Relaxed structures: In0.625Ga0.375As/In0.3125Al0.6875As on In0.375Al0.625As(001)

Each layer is strained to the substrate's lattice, and an alloy is one quasirandom cell.

Bulk In0.3125Al0.6875As, strained in its (001) plane (11 Al, 16 As and 5 In atoms), relaxed in r2SCAN+rVV10:
32
Lattice="8.235 0 0 0 8.235 0 0 0 11.5221" pbc="T T T"
In 0.007 4.152 0.725
Al 4.114 4.151 0.719
In 0.01 8.198 0.719
In 4.11 8.202 0.714
As 6.078 4.23 2.183
As 2.061 0.003 2.34
As 2.158 4.119 2.25
As 6.177 8.13 2.274
Al 2.074 2.077 3.68
In 6.162 2.083 3.68
Al 2.075 6.161 3.673
Al 6.162 6.158 3.676
As 8.225 6.161 5.045
As 4.129 6.175 5.068
As 0.097 2.067 5.154
As 4.019 2.06 5.177
Al 4.119 4.147 6.481
Al 8.232 4.145 6.478
Al 4.119 8.205 6.483
Al 8.232 8.202 6.481
As 2.059 4.227 7.809
As 2.068 8.127 7.833
As 6.162 0 7.894
As 6.174 4.116 7.871
In 2.079 2.073 9.287
Al 6.156 2.073 9.289
Al 2.075 6.161 9.286
Al 6.158 6.161 9.281
As 0.009 6.174 10.599
As 8.136 2.058 10.713
As 4.106 6.077 10.69
As 4.216 2.157 10.802

A superlattice of the two layers (15 Al, 48 As, 7 Ga and 26 In atoms), relaxed in r2SCAN:
96
Lattice="8.235 0 0 0 8.235 0 0 0 35.3714" pbc="T T T"
In 0.036 8.209 0.742
In 0.036 4.139 0.797
Ga 4.082 4.134 0.759
In 4.082 8.212 0.799
As 6.061 4.118 2.183
As 2.178 4.142 2.281
As 6.193 8.233 2.298
As 2.042 8.218 2.394
In 6.138 2.097 3.818
In 6.136 6.137 3.821
In 2.1 2.098 3.896
In 2.1 6.142 3.938
As 8.203 2.169 5.387
As 8.193 6.069 5.401
As 4.156 2.055 5.504
As 4.166 6.18 5.519
In 8.182 0.005 6.85
Ga 8.184 4.116 6.844
Ga 4.169 0.003 6.873
Ga 4.159 4.115 6.859
As 2.05 4.117 8.118
As 2.16 0 8.224
As 6.173 4.116 8.303
As 6.071 0.002 8.412
In 2.089 2.095 9.736
Ga 6.138 2.094 9.737
In 2.088 6.14 9.736
Ga 6.138 6.141 9.738
As 8.13 2.046 11.137
As 8.131 6.189 11.142
As 4.216 2.169 11.244
As 4.214 6.068 11.249
In 4.162 0.005 12.701
In 8.178 0.003 12.745
Ga 4.174 4.116 12.717
In 8.193 4.114 12.698
As 2.16 4.105 14.103
As 2.075 0.013 14.236
As 6.084 4.115 14.225
As 6.146 0.002 14.359
In 2.104 6.132 15.734
In 2.106 2.105 15.78
In 6.128 2.104 15.869
In 6.126 6.132 15.863
As 0.028 2.084 17.335
As 0.043 6.147 17.298
As 4.063 6.067 17.444
As 4.086 2.168 17.48
In 0.043 4.131 18.918
Al 4.079 4.134 18.928
In 0.046 8.217 18.858
In 4.076 8.222 18.907
As 6.084 4.213 20.326
As 6.192 8.144 20.391
As 2.047 0.004 20.534
As 2.156 4.116 20.468
In 6.167 2.076 21.825
Al 2.071 6.165 21.848
Al 6.168 6.163 21.789
Al 2.071 2.072 21.86
As 4.145 6.178 23.194
As 8.211 6.163 23.177
As 0.09 2.066 23.302
As 4.03 2.058 23.32
Al 8.228 4.148 24.598
Al 4.128 4.151 24.6
Al 4.128 8.202 24.603
Al 8.228 8.2 24.6
As 2.059 4.229 25.908
As 2.069 8.125 25.927
As 6.166 0 25.999
As 6.179 4.117 25.98
In 2.078 2.069 27.372
Al 6.165 2.069 27.375
Al 2.073 6.166 27.37
Al 6.166 6.165 27.366
As 4.111 6.08 28.743
As 0.01 6.187 28.677
As 8.137 2.043 28.797
As 4.223 2.153 28.863
In 0.007 4.154 30.294
Al 4.124 4.155 30.271
In 0.007 8.192 30.339
In 4.121 8.197 30.279
As 6.074 4.242 31.732
As 2.171 4.122 31.772
As 2.093 0 31.91
As 6.155 8.121 31.874
Al 2.1 2.1 33.199
In 6.14 2.104 33.226
Al 2.098 6.139 33.202
Al 6.14 6.136 33.257
As 0.017 6.145 34.512
As 0.115 2.082 34.595
As 4.1 6.085 34.641
As 4.006 2.146 34.72
